Relaxed structures from a DFT study of the hcp Ru(0001) / 7.3 Cl atoms per nm² / CsCl-type NiAl(110) junction

They can include metastable forms and reference structures, such as a clean host or a free molecule. Learned potentials proposed many of the starting structures, and made any amorphous part.

The stack (Al35Cl6Ni35Ru65), relaxed in r2SCAN under constraints:
141
Lattice="7.0848 0 0 2.4468 11.5406 0 0 0 35" pbc="T T F"
Ru 3.029 0.592 6.5
Ru 0.493 1.479 6.5
Ru 5.041 2.367 6.5
Ru 2.504 3.255 6.5
Ru 7.052 4.143 6.5
Ru 4.515 5.03 6.5
Ru 1.979 5.918 6.5
Ru 6.527 6.806 6.5
Ru 3.99 7.694 6.5
Ru 8.538 8.581 6.5
Ru 6.001 9.469 6.5
Ru 3.465 10.357 6.5
Ru 8.013 11.244 6.5
Ru 0.003 0 8.635
Ru 4.551 0.888 8.635
Ru 2.014 1.776 8.635
Ru 6.562 2.663 8.635
Ru 4.026 3.551 8.635
Ru 1.489 4.439 8.635
Ru 6.037 5.327 8.635
Ru 3.5 6.214 8.635
Ru 8.048 7.102 8.635
Ru 5.512 7.99 8.635
Ru 2.975 8.878 8.635
Ru 7.523 9.765 8.635
Ru 4.986 10.653 8.635
Ru 3.023 0.593 10.764
Ru 0.483 1.483 10.771
Ru 5.036 2.367 10.778
Ru 2.5 3.262 10.771
Ru 7.047 4.149 10.773
Ru 4.515 5.039 10.778
Ru 1.98 5.926 10.773
Ru 6.525 6.809 10.771
Ru 3.987 7.694 10.776
Ru 8.541 8.578 10.775
Ru 5.997 9.468 10.768
Ru 3.458 10.356 10.767
Ru 8.006 11.251 10.776
Ru 7.081 0.006 12.918
Ru 4.542 0.888 12.933
Ru 2.008 1.791 12.896
Ru 6.557 2.664 12.927
Ru 4.015 3.56 12.898
Ru 1.494 4.443 12.91
Ru 6.033 5.339 12.932
Ru 8.046 7.098 12.933
Ru 5.505 7.98 12.945
Ru 2.969 8.882 12.94
Ru 7.514 9.754 12.919
Ru 4.971 10.645 12.901
Ru 3.5 6.21 12.961
Ru 2.966 0.629 14.95
Ru 0.476 1.499 14.97
Ru 5.026 2.371 15.031
Ru 2.506 3.252 15.04
Ru 7.077 4.159 15.014
Ru 4.541 4.993 15.036
Ru 1.947 5.873 15.009
Ru 6.542 6.802 15.017
Ru 3.967 7.723 15.016
Ru 8.536 8.574 14.953
Ru 6.002 9.48 14.956
Ru 3.447 10.389 14.972
Ru 8.019 11.213 14.978
Ni 1.948 1.798 17.106
Al 6.551 2.74 17.146
Ni 6.084 5.175 17.129
Cl 6.977 10.271 17.079
Al 4.372 1.051 17.155
Ni 1.524 4.293 17.157
Al 3.452 5.793 17.204
Ni 4.022 3.447 17.259
Cl 3.481 8.003 17.415
Cl 3.734 11.177 17.508
Cl 6.761 7.217 17.888
Al 0.437 0.891 19.197
Ni 5.335 1.857 19.223
Al 2.95 2.323 19.243
Al 5.317 4.245 19.225
Al 7.851 5.692 19.161
Ni 7.692 3.251 19.254
Ni 2.923 4.717 19.312
Cl 8.684 9.72 19.427
Cl 5.131 9.352 19.695
Al 4.17 0.735 21.185
Ni 1.729 1.473 21.217
Ni 4.179 3.235 21.24
Ni 6.596 4.85 21.219
Al 4.174 5.709 21.202
Ni 8.974 11.439 21.207
Al 6.501 2.376 21.279
Al 1.811 3.939 21.306
Ni 1.827 6.357 21.283
Al 6.612 7.225 21.342
Al 4.236 10.659 21.34
Al 1.914 8.76 21.358
Ni 4.281 8.099 21.481
Ni 6.6 9.697 21.479
Al 0.592 0.697 23.287
Ni 5.327 1.545 23.286
Al 2.988 2.336 23.27
Ni 7.703 3.143 23.291
Al 5.366 4.006 23.274
Ni 3.024 4.789 23.281
Al 7.748 5.617 23.313
Ni 5.382 6.458 23.303
Al 3.03 7.244 23.318
Ni 7.749 8.115 23.31
Ni 3.058 9.755 23.266
Al 7.803 10.61 23.291
Ni 5.448 11.438 23.281
Al 5.408 8.95 23.38
Al 4.161 0.694 25.312
Ni 1.806 1.518 25.312
Al 6.535 2.342 25.312
Ni 4.18 3.167 25.312
Al 1.824 3.991 25.312
Ni 6.553 4.815 25.312
Al 4.198 5.64 25.312
Ni 1.842 6.464 25.312
Al 6.572 7.288 25.312
Ni 4.216 8.113 25.312
Al 8.946 8.937 25.312
Ni 6.59 9.761 25.312
Al 4.234 10.586 25.312
Ni 8.964 11.41 25.312
Al 0.619 0.694 27.329
Ni 5.348 1.518 27.329
Al 2.993 2.342 27.329
Ni 7.722 3.167 27.329
Al 5.367 3.991 27.329
Ni 3.011 4.815 27.329
Al 7.74 5.64 27.329
Ni 5.385 6.464 27.329
Al 3.029 7.288 27.329
Ni 7.759 8.113 27.329
Al 5.403 8.937 27.329
Ni 3.048 9.761 27.329
Al 7.777 10.586 27.329
Ni 5.421 11.41 27.329

The stack (Al35Cl6Ni35Ru65), relaxed in r2SCAN under constraints:
141
Lattice="7.0848 0 0 2.4468 11.5406 0 0 0 35" pbc="T T F"
Ru 3.029 0.592 6.5
Ru 0.493 1.479 6.5
Ru 5.041 2.367 6.5
Ru 2.504 3.255 6.5
Ru 7.052 4.143 6.5
Ru 4.515 5.03 6.5
Ru 1.979 5.918 6.5
Ru 6.527 6.806 6.5
Ru 3.99 7.694 6.5
Ru 8.538 8.581 6.5
Ru 6.001 9.469 6.5
Ru 3.465 10.357 6.5
Ru 8.013 11.244 6.5
Ru 0.003 0 8.635
Ru 4.551 0.888 8.635
Ru 2.014 1.776 8.635
Ru 6.562 2.663 8.635
Ru 4.026 3.551 8.635
Ru 1.489 4.439 8.635
Ru 6.037 5.327 8.635
Ru 3.5 6.214 8.635
Ru 8.048 7.102 8.635
Ru 5.512 7.99 8.635
Ru 2.975 8.878 8.635
Ru 7.523 9.765 8.635
Ru 4.986 10.653 8.635
Ru 3.024 0.594 10.769
Ru 0.484 1.483 10.772
Ru 5.037 2.366 10.779
Ru 2.501 3.259 10.771
Ru 7.047 4.147 10.771
Ru 4.517 5.036 10.772
Ru 1.981 5.925 10.772
Ru 6.524 6.809 10.77
Ru 3.991 7.694 10.774
Ru 8.538 8.581 10.772
Ru 6 9.471 10.764
Ru 3.461 10.36 10.764
Ru 8.006 11.252 10.777
Ru 0.001 0.008 12.926
Ru 4.541 0.891 12.937
Ru 2.008 1.787 12.908
Ru 6.551 2.666 12.929
Ru 4.014 3.558 12.899
Ru 1.493 4.438 12.895
Ru 6.034 5.333 12.923
Ru 3.502 6.203 12.94
Ru 8.054 7.099 12.921
Ru 5.518 7.996 12.94
Ru 2.967 8.888 12.922
Ru 7.517 9.763 12.925
Ru 4.978 10.649 12.912
Ru 8.551 8.577 14.941
Ru 2.953 0.626 14.974
Ru 0.472 1.494 14.984
Ru 5.021 2.372 15.043
Ru 7.083 4.159 15.005
Ru 4.534 4.992 15.019
Ru 1.961 5.883 14.989
Ru 6.555 6.808 15.003
Ru 3.976 7.729 14.969
Ru 6.011 9.493 14.964
Ru 3.45 10.386 14.959
Ru 8.023 11.218 14.989
Ru 2.498 3.254 15.056
Ni 1.883 1.827 17.113
Ni 6.035 5.171 17.124
Al 4.269 1.149 17.198
Al 6.487 2.796 17.156
Ni 1.494 4.353 17.151
Al 3.427 5.904 17.155
Ni 3.98 3.54 17.258
Cl 3.725 8.129 17.305
Cl 7.203 10.471 17.254
Cl 6.789 7.312 17.478
Cl 3.686 11.274 17.894
Al 7.642 5.882 19.054
Al 2.751 2.66 19.218
Al 5.124 4.547 19.242
Al 7.309 1.111 19.331
Ni 5.156 2.124 19.27
Ni 7.5 3.506 19.261
Ni 2.754 5.016 19.289
Cl 8.878 8.688 19.437
Cl 5.47 9.134 19.707
Ni 1.549 6.938 21.101
Al 3.914 1.162 21.201
Ni 3.924 3.632 21.249
Ni 6.376 5.381 21.179
Al 3.928 6.134 21.204
Ni 1.519 2.006 21.264
Al 6.28 2.908 21.301
Al 1.587 4.487 21.299
Al 6.308 7.737 21.33
Ni 6.238 0.473 21.362
Al 8.644 9.616 21.386
Al 3.934 11.164 21.388
Ni 3.966 8.702 21.489
Ni 6.277 10.316 21.51
Ni 2.724 0.408 23.318
Al 0.355 1.237 23.339
Ni 5.084 2.067 23.288
Al 2.742 2.857 23.292
Ni 7.479 3.706 23.301
Al 5.122 4.526 23.269
Ni 2.783 5.307 23.313
Al 7.513 6.155 23.272
Ni 5.103 6.969 23.296
Al 2.737 7.773 23.279
Ni 7.482 8.624 23.278
Ni 2.8 10.266 23.336
Al 5.144 9.447 23.395
Al 7.515 11.142 23.352
Ni 6.262 0.389 25.324
Al 3.907 1.213 25.324
Ni 1.551 2.037 25.324
Al 6.281 2.862 25.324
Ni 3.925 3.686 25.324
Al 1.57 4.51 25.324
Ni 6.299 5.335 25.324
Al 3.943 6.159 25.324
Ni 1.588 6.983 25.324
Al 6.317 7.808 25.324
Ni 3.962 8.632 25.324
Al 8.691 9.456 25.324
Ni 6.335 10.281 25.324
Al 3.98 11.105 25.324
Ni 2.72 0.389 27.341
Al 0.364 1.213 27.341
Ni 5.094 2.037 27.341
Al 2.738 2.862 27.341
Ni 7.468 3.686 27.341
Al 5.112 4.51 27.341
Ni 2.757 5.335 27.341
Al 7.486 6.159 27.341
Ni 5.13 6.983 27.341
Al 2.775 7.808 27.341
Ni 7.504 8.632 27.341
Al 5.149 9.456 27.341
Ni 2.793 10.281 27.341
Al 7.522 11.105 27.341

The stack (Al35Cl6Ni35Ru65), relaxed in r2SCAN under constraints:
141
Lattice="7.0848 0 0 2.4468 11.5406 0 0 0 35" pbc="T T F"
Ru 3.029 0.592 6.5
Ru 0.493 1.479 6.5
Ru 5.041 2.367 6.5
Ru 2.504 3.255 6.5
Ru 7.052 4.143 6.5
Ru 4.515 5.03 6.5
Ru 1.979 5.918 6.5
Ru 6.527 6.806 6.5
Ru 3.99 7.694 6.5
Ru 8.538 8.581 6.5
Ru 6.001 9.469 6.5
Ru 3.465 10.357 6.5
Ru 8.013 11.244 6.5
Ru 0.003 0 8.635
Ru 4.551 0.888 8.635
Ru 2.014 1.776 8.635
Ru 6.562 2.663 8.635
Ru 4.026 3.551 8.635
Ru 1.489 4.439 8.635
Ru 6.037 5.327 8.635
Ru 3.5 6.214 8.635
Ru 8.048 7.102 8.635
Ru 5.512 7.99 8.635
Ru 2.975 8.878 8.635
Ru 7.523 9.765 8.635
Ru 4.986 10.653 8.635
Ru 3.024 0.596 10.769
Ru 0.484 1.485 10.773
Ru 5.037 2.367 10.78
Ru 2.502 3.26 10.771
Ru 7.048 4.149 10.771
Ru 4.517 5.038 10.772
Ru 1.98 5.926 10.772
Ru 6.523 6.811 10.77
Ru 3.99 7.696 10.775
Ru 8.538 8.583 10.771
Ru 6 9.473 10.764
Ru 3.461 10.362 10.764
Ru 8.005 11.253 10.777
Ru 7.086 0.011 12.927
Ru 4.54 0.895 12.939
Ru 2.008 1.79 12.909
Ru 6.552 2.668 12.93
Ru 4.014 3.561 12.901
Ru 1.494 4.44 12.895
Ru 6.034 5.336 12.922
Ru 3.502 6.206 12.94
Ru 8.054 7.102 12.921
Ru 5.518 7.999 12.939
Ru 2.966 8.891 12.922
Ru 7.517 9.765 12.925
Ru 4.978 10.653 12.913
Ru 8.55 8.579 14.941
Ru 2.954 0.629 14.977
Ru 0.473 1.498 14.986
Ru 5.022 2.377 15.044
Ru 7.085 4.164 15.005
Ru 4.536 4.997 15.02
Ru 1.962 5.888 14.988
Ru 6.555 6.812 15.001
Ru 3.976 7.733 14.969
Ru 6.01 9.497 14.963
Ru 3.45 10.389 14.958
Ru 8.021 11.221 14.991
Ru 2.499 3.259 15.057
Ni 1.885 1.84 17.116
Ni 6.047 5.187 17.126
Al 4.271 1.163 17.201
Al 6.491 2.811 17.157
Ni 1.502 4.368 17.151
Al 3.434 5.921 17.152
Ni 3.987 3.557 17.259
Cl 3.737 8.147 17.305
Cl 7.219 10.49 17.265
Cl 6.799 7.333 17.476
Cl 3.688 11.293 17.903
Al 7.651 5.908 19.055
Al 2.756 2.686 19.218
Al 5.131 4.574 19.242
Al 7.318 1.139 19.335
Ni 5.163 2.15 19.272
Ni 7.505 3.534 19.261
Ni 2.762 5.042 19.289
Cl 8.889 8.711 19.441
Cl 5.48 9.163 19.708
Ni 1.558 6.967 21.104
Al 3.923 1.194 21.204
Ni 6.383 5.411 21.181
Al 3.937 6.165 21.204
Ni 1.528 2.039 21.266
Al 6.289 2.939 21.303
Ni 3.933 3.663 21.251
Al 1.595 4.517 21.3
Al 6.319 7.769 21.332
Ni 6.248 0.504 21.365
Al 8.656 9.648 21.387
Al 3.945 11.198 21.39
Ni 3.978 8.735 21.491
Ni 6.29 10.348 21.511
Ni 2.735 0.444 23.32
Al 0.366 1.273 23.341
Ni 5.094 2.102 23.291
Al 2.752 2.893 23.295
Ni 7.489 3.741 23.303
Al 5.132 4.562 23.271
Ni 2.792 5.344 23.313
Al 7.522 6.19 23.275
Ni 5.112 7.005 23.297
Al 2.747 7.809 23.281
Ni 7.493 8.659 23.28
Ni 2.81 10.302 23.338
Al 5.155 9.484 23.398
Al 7.525 11.177 23.355
Ni 6.273 0.428 25.326
Al 3.917 1.253 25.326
Ni 1.562 2.077 25.326
Al 6.291 2.901 25.326
Ni 3.935 3.726 25.326
Al 1.58 4.55 25.326
Ni 6.309 5.374 25.326
Al 3.954 6.199 25.326
Ni 1.598 7.023 25.326
Al 6.327 7.847 25.326
Ni 3.972 8.672 25.326
Al 8.701 9.496 25.326
Ni 6.346 10.32 25.326
Al 3.99 11.145 25.326
Ni 2.73 0.428 27.344
Al 0.375 1.253 27.344
Ni 5.104 2.077 27.344
Al 2.748 2.901 27.344
Ni 7.478 3.726 27.344
Al 5.122 4.55 27.344
Ni 2.767 5.374 27.344
Al 7.496 6.199 27.344
Ni 5.14 7.023 27.344
Al 2.785 7.847 27.344
Ni 7.514 8.672 27.344
Al 5.159 9.496 27.344
Ni 2.803 10.32 27.344
Al 7.532 11.145 27.344

The stack (Al36Cl6Ni36Ru65), relaxed in r2SCAN under constraints:
143
Lattice="7.0848 0 0 2.4468 11.5406 0 0 0 35" pbc="T T F"
Ru 3.029 0.592 6.5
Ru 0.493 1.479 6.5
Ru 5.041 2.367 6.5
Ru 2.504 3.255 6.5
Ru 7.052 4.143 6.5
Ru 4.515 5.03 6.5
Ru 1.979 5.918 6.5
Ru 6.527 6.806 6.5
Ru 3.99 7.694 6.5
Ru 8.538 8.581 6.5
Ru 6.001 9.469 6.5
Ru 3.465 10.357 6.5
Ru 8.013 11.244 6.5
Ru 0.003 0 8.635
Ru 4.551 0.888 8.635
Ru 2.014 1.776 8.635
Ru 6.562 2.663 8.635
Ru 4.026 3.551 8.635
Ru 1.489 4.439 8.635
Ru 6.037 5.327 8.635
Ru 3.5 6.214 8.635
Ru 8.048 7.102 8.635
Ru 5.512 7.99 8.635
Ru 2.975 8.878 8.635
Ru 7.523 9.765 8.635
Ru 4.986 10.653 8.635
Ru 3.03 0.593 10.775
Ru 0.494 1.48 10.778
Ru 5.042 2.363 10.773
Ru 2.5 3.253 10.765
Ru 7.046 4.145 10.764
Ru 4.51 5.038 10.772
Ru 1.973 5.918 10.761
Ru 6.517 6.813 10.769
Ru 3.988 7.695 10.775
Ru 8.533 8.592 10.773
Ru 6 9.477 10.776
Ru 3.466 10.366 10.777
Ru 8.015 11.251 10.778
Ru 4.554 0.883 12.928
Ru 2.017 1.769 12.947
Ru 6.556 2.672 12.93
Ru 4.02 3.546 12.915
Ru 1.476 4.436 12.897
Ru 6.032 5.339 12.916
Ru 3.486 6.219 12.924
Ru 8.037 7.108 12.887
Ru 5.505 7.991 12.929
Ru 2.975 8.893 12.888
Ru 7.525 9.773 12.926
Ru 4.986 10.664 12.933
Ru 2.452 11.533 12.947
Ru 5.046 2.362 14.942
Ru 2.513 3.278 14.948
Ru 3.061 0.591 15.025
Ru 0.476 1.519 14.998
Ru 7.024 4.172 14.958
Ru 4.52 5.006 14.964
Ru 1.901 5.96 14.951
Ru 6.507 6.835 14.969
Ru 3.97 7.698 15.037
Ru 8.555 8.562 15.005
Ru 6.005 9.495 15.023
Ru 3.499 10.324 15.04
Ru 8.024 11.246 15.035
Cl 3.43 4.195 17.096
Ni 7.904 7.187 17.14
Al 7.579 9.675 17.143
Al 3.192 6.461 17.194
Al 5.383 8.029 17.165
Al 2.602 11.307 17.216
Ni 2.934 8.841 17.26
Ni 5.029 10.457 17.252
Cl 7.399 2.042 17.365
Cl 7.162 5.108 17.581
Cl 3.277 1.069 17.654
Cl 5.227 3.061 19.175
Ni 6.554 8.784 19.211
Ni 8.875 10.278 19.242
Al 6.4 6.349 19.333
Ni 4.2 7.234 19.294
Al 1.811 7.837 19.29
Al 4.165 9.574 19.307
Al 6.678 11.268 19.347
Ni 1.764 0.354 19.401
Ni 6.422 1.193 19.393
Cl 1.716 3.551 19.719
Al 3.039 6.254 21.271
Ni 7.696 7.066 21.316
Al 5.354 7.965 21.333
Ni 2.983 8.735 21.303
Al 7.734 9.539 21.319
Ni 5.408 10.411 21.3
Al 2.966 11.231 21.279
Ni 5.285 0.459 21.43
Al 2.967 1.272 21.387
Ni 0.651 2.126 21.441
Al 5.347 2.957 21.37
Al 7.686 4.689 21.383
Ni 5.386 5.53 21.4
Ni 3.006 3.757 21.571
Ni 4.149 2.148 23.349
Ni 6.54 3.799 23.328
Al 1.834 7.907 23.345
Ni 6.565 8.729 23.34
Al 4.201 9.571 23.335
Ni 8.941 10.366 23.339
Ni 1.757 0.478 23.385
Al 6.512 1.306 23.37
Al 1.785 2.958 23.422
Al 4.193 4.646 23.381
Ni 1.825 5.451 23.356
Al 6.542 6.287 23.387
Ni 4.186 7.114 23.361
Al 6.571 11.191 23.378
Ni 5.325 0.489 25.377
Al 2.97 1.313 25.377
Ni 0.614 2.138 25.377
Al 5.344 2.962 25.377
Ni 2.988 3.786 25.377
Al 7.717 4.611 25.377
Ni 5.362 5.435 25.377
Al 3.006 6.259 25.377
Ni 7.736 7.084 25.377
Al 5.38 7.908 25.377
Ni 3.025 8.732 25.377
Al 7.754 9.556 25.377
Ni 5.398 10.381 25.377
Al 3.043 11.205 25.377
Ni 1.783 0.489 27.394
Al 6.512 1.313 27.394
Ni 4.157 2.138 27.394
Al 1.801 2.962 27.394
Ni 6.53 3.786 27.394
Al 4.175 4.611 27.394
Ni 1.819 5.435 27.394
Al 6.549 6.259 27.394
Ni 4.193 7.084 27.394
Al 1.838 7.908 27.394
Ni 6.567 8.732 27.394
Al 4.211 9.556 27.394
Ni 8.941 10.381 27.394
Al 6.585 11.205 27.394

The stack (Al35Cl6Ni35Ru65), relaxed in r2SCAN under constraints:
141
Lattice="7.0848 0 0 2.4468 11.5406 0 0 0 35" pbc="T T F"
Ru 3.029 0.592 6.5
Ru 0.493 1.479 6.5
Ru 5.041 2.367 6.5
Ru 2.504 3.255 6.5
Ru 7.052 4.143 6.5
Ru 4.515 5.03 6.5
Ru 1.979 5.918 6.5
Ru 6.527 6.806 6.5
Ru 3.99 7.694 6.5
Ru 8.538 8.581 6.5
Ru 6.001 9.469 6.5
Ru 3.465 10.357 6.5
Ru 8.013 11.244 6.5
Ru 0.003 0 8.635
Ru 4.551 0.888 8.635
Ru 2.014 1.776 8.635
Ru 6.562 2.663 8.635
Ru 4.026 3.551 8.635
Ru 1.489 4.439 8.635
Ru 6.037 5.327 8.635
Ru 3.5 6.214 8.635
Ru 8.048 7.102 8.635
Ru 5.512 7.99 8.635
Ru 2.975 8.878 8.635
Ru 7.523 9.765 8.635
Ru 4.986 10.653 8.635
Ru 3.024 0.595 10.766
Ru 0.488 1.484 10.771
Ru 5.038 2.369 10.774
Ru 2.499 3.262 10.768
Ru 7.049 4.15 10.773
Ru 4.516 5.04 10.774
Ru 1.981 5.929 10.774
Ru 6.527 6.811 10.774
Ru 3.991 7.7 10.777
Ru 8.539 8.583 10.776
Ru 5.999 9.471 10.768
Ru 3.459 10.362 10.767
Ru 8.011 11.252 10.774
Ru 7.079 0.015 12.929
Ru 4.541 0.894 12.917
Ru 2.002 1.783 12.911
Ru 6.556 2.665 12.919
Ru 4.023 3.573 12.892
Ru 1.494 4.452 12.914
Ru 6.038 5.342 12.921
Ru 3.504 6.214 12.935
Ru 8.052 7.105 12.924
Ru 5.519 7.991 12.941
Ru 2.967 8.894 12.933
Ru 7.518 9.776 12.931
Ru 4.971 10.657 12.909
Ru 2.974 0.634 14.974
Ru 0.46 1.502 14.983
Ru 4.993 2.396 15.005
Ru 2.511 3.254 15.006
Ru 7.053 4.158 14.997
Ru 4.543 5.005 15.026
Ru 1.983 5.914 15.014
Ru 6.561 6.799 15.014
Ru 3.981 7.742 14.98
Ru 8.55 8.588 14.953
Ru 6.005 9.505 14.958
Ru 3.437 10.391 14.967
Ru 8.004 11.267 15.004
Ni 4.331 1.146 17.12
Ni 1.872 1.867 17.084
Al 6.359 2.654 17.147
Al 1.502 4.353 17.139
Cl 6.87 10.498 17.064
Ni 6.086 5.105 17.191
Al 3.607 5.974 17.189
Ni 3.984 3.53 17.251
Cl 3.765 8.183 17.321
Cl 6.826 7.267 17.549
Cl 3.706 11.335 17.82
Al 2.774 2.62 19.2
Ni 7.47 3.565 19.192
Cl 8.741 9.259 19.167
Al 0.234 1.108 19.316
Ni 5.157 2.096 19.284
Al 5.091 4.518 19.269
Ni 2.701 5.035 19.253
Al 7.606 6.011 19.269
Cl 5.407 9.125 19.722
Al 3.917 1.119 21.204
Ni 1.51 1.956 21.238
Al 3.882 6.127 21.198
Al 6.256 2.855 21.291
Ni 3.896 3.604 21.251
Al 1.561 4.408 21.288
Ni 6.315 5.325 21.258
Ni 1.534 6.839 21.338
Al 6.321 7.705 21.32
Al 8.669 9.454 21.303
Ni 6.259 0.426 21.374
Al 3.936 11.116 21.387
Ni 3.954 8.647 21.5
Ni 6.264 10.264 21.519
Ni 2.718 0.363 23.332
Al 0.342 1.198 23.34
Ni 5.063 2.033 23.304
Al 2.714 2.809 23.292
Ni 7.439 3.656 23.293
Al 5.079 4.483 23.285
Ni 2.738 5.264 23.306
Al 7.468 6.103 23.333
Ni 5.101 6.929 23.301
Al 2.738 7.738 23.306
Ni 7.48 8.585 23.277
Ni 2.766 10.23 23.314
Al 7.512 11.094 23.334
Al 5.126 9.41 23.404
Ni 6.233 0.36 25.329
Al 3.877 1.185 25.329
Ni 1.522 2.009 25.329
Al 6.251 2.833 25.329
Ni 3.896 3.658 25.329
Al 1.54 4.482 25.329
Ni 6.269 5.306 25.329
Al 3.914 6.131 25.329
Ni 1.558 6.955 25.329
Al 6.288 7.779 25.329
Ni 3.932 8.604 25.329
Al 8.661 9.428 25.329
Ni 6.306 10.252 25.329
Al 3.95 11.077 25.329
Ni 2.69 0.36 27.347
Al 0.335 1.185 27.347
Ni 5.064 2.009 27.347
Al 2.709 2.833 27.347
Ni 7.438 3.658 27.347
Al 5.082 4.482 27.347
Ni 2.727 5.306 27.347
Al 7.456 6.131 27.347
Ni 5.101 6.955 27.347
Al 2.745 7.779 27.347
Ni 7.475 8.604 27.347
Al 5.119 9.428 27.347
Ni 2.763 10.252 27.347
Al 7.493 11.077 27.347

The stack (Al36Cl6Ni36Ru65), relaxed in r2SCAN under constraints:
143
Lattice="7.0848 0 0 2.4468 11.5406 0 0 0 35" pbc="T T F"
Ru 3.029 0.592 6.5
Ru 0.493 1.479 6.5
Ru 5.041 2.367 6.5
Ru 2.504 3.255 6.5
Ru 7.052 4.143 6.5
Ru 4.515 5.03 6.5
Ru 1.979 5.918 6.5
Ru 6.527 6.806 6.5
Ru 3.99 7.694 6.5
Ru 8.538 8.581 6.5
Ru 6.001 9.469 6.5
Ru 3.465 10.357 6.5
Ru 8.013 11.244 6.5
Ru 0.003 0 8.635
Ru 4.551 0.888 8.635
Ru 2.014 1.776 8.635
Ru 6.562 2.663 8.635
Ru 4.026 3.551 8.635
Ru 1.489 4.439 8.635
Ru 6.037 5.327 8.635
Ru 3.5 6.214 8.635
Ru 8.048 7.102 8.635
Ru 5.512 7.99 8.635
Ru 2.975 8.878 8.635
Ru 7.523 9.765 8.635
Ru 4.986 10.653 8.635
Ru 3.03 0.596 10.765
Ru 0.487 1.481 10.761
Ru 5.036 2.374 10.779
Ru 2.5 3.255 10.774
Ru 7.044 4.148 10.774
Ru 4.512 5.032 10.778
Ru 1.976 5.927 10.772
Ru 6.528 6.81 10.77
Ru 3.992 7.696 10.777
Ru 8.539 8.583 10.777
Ru 6.002 9.468 10.771
Ru 3.465 10.358 10.775
Ru 8.012 11.246 10.776
Ru 0 0.003 12.914
Ru 4.547 0.897 12.93
Ru 1.999 1.771 12.914
Ru 6.56 2.668 12.922
Ru 4.009 3.547 12.942
Ru 1.475 4.452 12.89
Ru 6.033 5.325 12.923
Ru 3.485 6.231 12.902
Ru 8.059 7.096 12.934
Ru 5.509 8 12.917
Ru 2.989 8.866 12.927
Ru 7.532 9.751 12.918
Ru 4.999 10.653 12.914
Ru 3.057 0.619 14.967
Ru 0.462 1.501 14.953
Ru 5.04 2.396 14.98
Ru 2.422 3.245 14.983
Ru 7.036 4.153 15.001
Ru 4.502 5.05 15.024
Ru 6.526 6.831 15.009
Ru 8.581 8.563 15.013
Ru 5.993 9.428 14.989
Ru 3.486 10.401 14.972
Ru 8.011 11.242 14.978
Ru 1.974 5.902 15.052
Ru 4.02 7.682 15.058
Cl 4.461 0.032 17.048
Al 3.556 3.899 17.045
Ni 7.525 9.459 17.056
Ni 1.24 4.596 17.211
Al 5.861 5.489 17.157
Al 8.077 7.098 17.197
Ni 5.581 7.931 17.227
Al 3.15 8.78 17.217
Ni 3.431 6.255 17.287
Cl 3.593 11.037 17.282
Cl 0.79 2.496 18.09
Cl 4.571 2.619 18.493
Al 2.227 5.503 19.322
Ni 6.942 6.228 19.25
Al 4.54 7.157 19.302
Ni 2.147 7.931 19.28
Al 6.893 8.711 19.257
Ni 4.575 9.476 19.335
Ni 4.653 4.766 19.367
Al 6.918 3.887 19.508
Cl 2.786 0.367 19.669
Cl 8.792 11.455 19.694
Al 8.091 7.222 21.338
Ni 5.752 8.08 21.345
Al 3.347 8.832 21.324
Al 3.363 3.906 21.39
Ni 1.01 4.752 21.413
Al 5.719 5.639 21.394
Ni 3.345 6.349 21.356
Ni 8.055 9.659 21.378
Al 5.721 10.468 21.439
Al 5.6 0.828 21.538
Al 0.945 2.342 21.541
Ni 5.74 3.231 21.548
Ni 3.344 11.356 21.539
Ni 3.243 1.485 21.603
Ni 4.535 4.799 23.441
Al 2.179 5.607 23.425
Ni 6.914 6.447 23.403
Al 4.533 7.254 23.396
Ni 2.177 8.07 23.414
Al 6.909 8.882 23.414
Ni 4.508 9.706 23.418
Al 9.25 10.528 23.431
Ni 6.908 11.352 23.398
Al 2.101 0.625 23.487
Ni 6.851 1.478 23.478
Al 4.488 2.334 23.475
Ni 2.166 3.132 23.463
Al 6.896 3.99 23.486
Al 5.666 0.656 25.453
Ni 3.31 1.481 25.453
Al 0.955 2.305 25.453
Ni 5.684 3.129 25.453
Al 3.328 3.954 25.453
Ni 8.058 4.778 25.453
Al 5.702 5.602 25.453
Ni 3.347 6.426 25.453
Al 8.076 7.251 25.453
Ni 5.72 8.075 25.453
Al 3.365 8.899 25.453
Ni 8.094 9.724 25.453
Al 5.739 10.548 25.453
Ni 3.383 11.372 25.453
Al 2.123 0.656 27.47
Ni 6.853 1.481 27.47
Al 4.497 2.305 27.47
Ni 2.142 3.129 27.47
Al 6.871 3.954 27.47
Ni 4.515 4.778 27.47
Al 2.16 5.602 27.47
Ni 6.889 6.426 27.47
Al 4.534 7.251 27.47
Ni 2.178 8.075 27.47
Al 6.907 8.899 27.47
Ni 4.552 9.724 27.47
Al 9.281 10.548 27.47
Ni 6.926 11.372 27.47
